Relaxed structures: SrAl2Ge2O8

Films of SrAl2Ge2O8 were cut with (11-20) or (10-11) faces. Each has the bulk's composition, and bare surfaces. Indices refer to the conventional cell of the ordered crystal (P-3). The in-plane lattice was held at the bulk's, and all atoms relaxed.

SrAl2Ge2O8 (P-3), relaxed in HSE06:
{"group": "P-3", "cell": {"a": 5.316, "c": 7.793}, "sites": [["Al", "2d", "1/3", "2/3", 0.7174], ["Ge", "2d", "1/3", "2/3", 0.2815], ["O", "2d", "1/3", "2/3", 0.4993], ["O", "6g", 0.0009, 0.3933, 0.1979], ["Sr", "1a", 0, 0, 0]]}

SrAl2Ge2O8 (P-3), relaxed in r2SCAN+D3(BJ)-ATM:
{"group": "P-3", "cell": {"a": 5.304, "c": 7.741}, "sites": [["Al", "2d", "1/3", "2/3", 0.719], ["Ge", "2d", "1/3", "2/3", 0.2801], ["O", "2d", "1/3", "2/3", 0.4994], ["O", "6g", 0.0006, 0.3919, 0.1958], ["Sr", "1a", 0, 0, 0]]}

The (11-20) surface of SrAl2Ge2O8 (P-3), 8.0 Å film, relaxed in HSE06:
39
Lattice="7.7905 0 0 0 9.2071 0 0 0 20.3786" pbc="T T F"
O 0.488 6.498 6.516
O 0.527 2.818 6.573
Sr 7.039 4.581 6.709
O 3.16 1.747 7.296
O 3.101 7.512 7.314
Al 1.361 1.678 7.453
Ge 1.343 7.573 7.477
O 0.799 0.019 7.589
Ge 4.459 1.561 8.332
Al 4.418 7.658 8.333
O 5.66 2.814 8.474
O 5.645 6.39 8.458
O 5.129 0.007 8.653
O 1.226 1.983 9.277
O 1.16 7.178 9.251
O 2.356 4.592 9.581
Sr 0 0 10.189
O 3.902 2.147 10.198
Ge 2.203 3.02 10.189
Al 5.59 3.021 10.228
Al 2.201 6.186 10.151
Ge 5.588 6.187 10.189
O 3.889 7.06 10.181
O 5.435 4.615 10.797
O 6.63 2.029 11.127
O 6.564 7.225 11.102
O 2.661 9.2 11.726
O 2.145 2.817 11.92
O 2.131 6.393 11.904
Al 3.373 1.549 12.045
Ge 3.332 7.646 12.047
O 6.992 9.188 12.79
Ge 6.448 1.634 12.901
Al 6.43 7.529 12.926
O 4.69 1.696 13.064
O 4.631 7.46 13.082
Sr 0.751 4.626 13.669
O 7.263 6.389 13.806
O 7.302 2.709 13.862

The (11-20) surface of SrAl2Ge2O8 (P-3), 8.0 Å film, relaxed in PBEsol:
39
Lattice="7.7726 0 0 0 9.199 0 0 0 20.3786" pbc="T T F"
O 0.465 6.482 6.507
O 0.517 2.835 6.574
Sr 6.998 4.58 6.752
O 3.156 1.739 7.267
O 3.088 7.519 7.3
Al 1.349 1.679 7.454
Ge 1.318 7.564 7.478
O 0.756 0.024 7.603
Ge 4.457 1.555 8.319
Al 4.407 7.655 8.337
O 5.633 6.359 8.444
O 5.649 2.84 8.466
O 5.17 0.005 8.646
O 1.214 1.971 9.283
O 1.121 7.165 9.262
O 2.374 4.589 9.53
Al 2.196 6.178 10.144
Sr 0 0 10.189
O 3.9 2.125 10.212
Ge 2.195 3.027 10.188
Al 5.577 3.021 10.234
Ge 5.578 6.172 10.191
O 3.872 7.074 10.167
O 5.399 4.61 10.849
O 6.652 2.034 11.117
O 6.559 7.228 11.096
O 2.603 9.195 11.732
O 2.14 2.84 11.935
O 2.124 6.359 11.912
Al 3.366 1.544 12.042
Ge 3.315 7.644 12.059
O 7.017 9.175 12.776
Ge 6.454 1.635 12.901
Al 6.424 7.52 12.925
O 4.685 1.68 13.079
O 4.617 7.46 13.112
Sr 0.774 4.619 13.627
O 7.255 6.364 13.804
O 7.308 2.717 13.872

The (11-20) surface of SrAl2Ge2O8 (P-3), 8.0 Å film, relaxed in r2SCAN:
39
Lattice="7.7682 0 0 0 9.2 0 0 0 20.3786" pbc="T T F"
O 0.481 6.496 6.503
O 0.527 2.823 6.571
Sr 6.99 4.581 6.734
O 3.159 1.736 7.296
O 3.095 7.522 7.321
Al 1.356 1.679 7.454
Ge 1.331 7.567 7.475
O 0.785 0.023 7.597
Ge 4.459 1.556 8.336
Al 4.414 7.656 8.344
O 5.652 2.825 8.481
O 5.637 6.372 8.458
O 5.151 0.006 8.666
O 1.134 7.157 9.247
O 1.215 1.988 9.274
O 2.385 4.589 9.553
Al 2.195 6.178 10.14
Sr 0 0 10.189
O 3.895 2.134 10.209
Ge 2.196 3.027 10.184
Al 5.574 3.022 10.239
Ge 5.573 6.174 10.194
O 3.873 7.066 10.17
O 5.383 4.611 10.825
O 6.634 2.043 11.132
O 6.553 7.212 11.104
O 2.617 9.194 11.713
O 2.132 2.828 11.921
O 2.117 6.375 11.898
Al 3.354 1.544 12.035
Ge 3.309 7.645 12.042
O 6.984 9.177 12.782
Ge 6.437 1.633 12.903
Al 6.412 7.521 12.924
O 4.674 1.678 13.058
O 4.609 7.464 13.082
Sr 0.779 4.62 13.645
O 7.241 6.377 13.808
O 7.287 2.704 13.875

The (11-20) surface of SrAl2Ge2O8 (P-3), 8.0 Å film, relaxed in r2SCAN+D3(BJ)-ATM:
39
Lattice="7.738 0 0 0 9.1854 0 0 0 20.3786" pbc="T T F"
O 0.475 6.485 6.498
O 0.522 2.82 6.567
Sr 6.95 4.573 6.741
O 3.15 1.729 7.3
O 3.084 7.513 7.325
Al 1.347 1.677 7.453
Ge 1.32 7.554 7.474
O 0.773 0.023 7.6
Ge 4.449 1.552 8.341
Al 4.403 7.644 8.347
O 5.636 2.827 8.487
O 5.62 6.355 8.463
O 5.145 0.005 8.673
O 1.118 7.139 9.243
O 1.202 1.99 9.271
O 2.387 4.582 9.54
Al 2.183 6.166 10.134
Sr 0 0 10.189
O 3.881 2.126 10.209
Ge 2.185 3.025 10.179
Al 5.555 3.02 10.245
Ge 5.553 6.161 10.2
O 3.857 7.06 10.17
O 5.351 4.604 10.838
O 6.62 2.046 11.135
O 6.536 7.196 11.108
O 2.593 9.181 11.706
O 2.118 2.831 11.915
O 2.102 6.359 11.891
Al 3.335 1.542 12.032
Ge 3.289 7.633 12.038
O 6.965 9.163 12.779
Ge 6.418 1.631 12.904
Al 6.391 7.509 12.925
O 4.654 1.673 13.054
O 4.588 7.457 13.079
Sr 0.788 4.613 13.638
O 7.216 6.365 13.812
O 7.263 2.701 13.881

The (10-11) surface of SrAl2Ge2O8 (P-3), 11.9 Å film, relaxed in HSE06:
39
Lattice="9.4312 0.0027 0 -1.4995 5.0998 0 0 0 24.2138" pbc="T T F"
O 0.127 1.034 6.658
O 2.074 3.423 7.134
Ge 0.762 2.425 7.468
O 4.967 3.698 7.598
O -0.658 3.356 7.953
Al -1.166 5.02 8.017
Sr 6.412 1.969 8.11
Al 3.415 3.897 8.201
O 4.453 0.47 8.729
O 1.536 1.106 8.71
O 8.36 0.175 9.007
Ge 3.117 1.188 9.575
O 3.241 2.915 9.734
O 6.424 2.938 10.581
Ge 6.713 4.669 10.628
O 3.022 0.444 11.153
O 0.215 0.003 11.439
O 6.795 0.26 11.404
Al 6.743 1.924 11.981
Sr 3.429 3.778 12.107
Al 1.614 0.533 12.233
O 1.562 2.197 12.81
O 8.142 2.454 12.775
O 5.335 2.013 13.061
Ge 0.144 2.888 13.586
O 0.433 4.618 13.633
O 3.616 4.641 14.48
Ge 5.24 1.269 14.639
O -0.004 2.282 15.207
O 6.821 1.351 15.504
O 3.903 1.987 15.485
Al 3.442 3.66 16.013
Sr 1.945 0.488 16.104
Al 8.023 2.537 16.197
O 7.515 4.201 16.261
O 1.89 3.859 16.616
Ge 7.595 0.032 16.746
O 4.783 4.134 17.08
O 8.23 1.423 17.555

The (10-11) surface of SrAl2Ge2O8 (P-3), 11.9 Å film, relaxed in PBEsol:
39
Lattice="9.4139 0 0 -1.4982 5.0954 0 0 0 24.2138" pbc="T T F"
O 0.13 1.039 6.658
O 2.078 3.452 7.143
Ge 0.771 2.432 7.488
O 4.998 3.679 7.606
O -0.68 3.342 7.976
Al -1.167 5.019 8.029
Sr 6.437 1.953 8.123
Al 3.44 3.886 8.22
O 4.501 0.477 8.747
O 1.55 1.095 8.731
O 8.321 0.21 9.004
Ge 3.144 1.179 9.596
O 3.25 2.918 9.764
O 6.412 2.915 10.548
Ge 6.694 4.659 10.623
O 3.055 0.416 11.18
O 6.766 0.24 11.422
O -1.27 5.085 11.427
Al 6.72 1.92 11.976
Sr 3.421 3.774 12.107
Al 1.621 0.533 12.238
O 1.575 2.213 12.792
O 8.112 2.463 12.786
O 5.286 2.036 13.034
Ge 0.149 2.889 13.591
O 0.43 4.633 13.666
O 3.593 4.63 14.45
Ge 5.196 1.273 14.618
O 0.019 2.242 15.21
O 6.791 1.358 15.483
O 3.84 1.976 15.467
Al 3.402 3.662 15.994
Sr 1.903 0.499 16.091
Al 8.009 2.529 16.185
O 7.522 4.206 16.238
O 1.845 3.869 16.608
Ge 7.57 0.02 16.726
O 4.764 4.096 17.071
O 8.21 1.413 17.556

The (10-11) surface of SrAl2Ge2O8 (P-3), 11.9 Å film, relaxed in r2SCAN:
39
Lattice="9.4106 -0.0013 0 -1.4984 5.0959 0 0 0 24.2138" pbc="T T F"
O 0.122 1.049 6.677
O 2.09 3.428 7.146
Ge 0.773 2.435 7.492
O 4.994 3.714 7.608
O -0.652 3.364 7.983
Al -1.163 5.027 8.036
Sr 6.442 1.937 8.101
Al 3.438 3.894 8.215
O 4.474 0.47 8.743
O 1.548 1.104 8.729
O 8.34 0.206 9.021
Ge 3.134 1.184 9.591
O 3.254 2.914 9.743
O 6.407 2.928 10.565
Ge 6.695 4.661 10.631
O 3.036 0.434 11.17
O 6.775 0.253 11.412
O -1.275 5.089 11.44
Al 6.719 1.922 11.974
Sr 3.419 3.774 12.107
Al 1.618 0.53 12.24
O 1.562 2.198 12.802
O 8.114 2.458 12.774
O 5.301 2.017 13.044
Ge 0.144 2.886 13.583
O 0.432 4.619 13.649
O 3.585 4.633 14.47
Ge 5.203 1.267 14.623
O -0.003 2.245 15.192
O 6.789 1.348 15.485
O 3.864 1.981 15.471
Al 3.401 3.653 15.999
Sr 1.895 0.514 16.113
Al 8.002 2.52 16.178
O 7.491 4.184 16.231
O 1.845 3.834 16.606
Ge 7.564 0.016 16.721
O 4.749 4.12 17.068
O 8.216 1.403 17.536

The (10-11) surface of SrAl2Ge2O8 (P-3), 11.9 Å film, relaxed in r2SCAN+D3(BJ)-ATM:
39
Lattice="9.3809 -0.0056 0 -1.496 5.0878 0 0 0 24.2138" pbc="T T F"
O 0.118 1.051 6.693
O 2.091 3.424 7.154
Ge 0.776 2.434 7.51
O 4.996 3.712 7.611
O -0.647 3.361 8.006
Sr 6.437 1.923 8.098
Al -1.163 5.022 8.051
Al 3.44 3.888 8.221
O 4.472 0.47 8.75
O 1.548 1.104 8.742
O 8.311 0.217 9.036
Ge 3.135 1.182 9.599
O 3.254 2.911 9.749
O 6.382 2.916 10.56
Ge 6.67 4.648 10.637
O 3.038 0.429 11.175
O 6.75 0.245 11.422
O -1.269 5.074 11.444
Al 6.691 1.915 11.972
Sr 3.407 3.766 12.107
Al 1.619 0.529 12.242
O 1.559 2.199 12.791
O 8.083 2.457 12.77
O 5.272 2.014 13.038
Ge 0.143 2.883 13.577
O 0.432 4.615 13.654
O 3.56 4.62 14.465
Ge 5.175 1.261 14.614
O -0.002 2.227 15.178
O 6.762 1.339 15.472
O 3.837 1.973 15.464
Al 3.374 3.643 15.993
Sr 1.873 0.52 16.116
Al 7.977 2.51 16.163
O 7.461 4.17 16.208
O 1.818 3.819 16.603
Ge 7.534 0.009 16.704
O 4.723 4.107 17.06
O 8.192 1.392 17.521
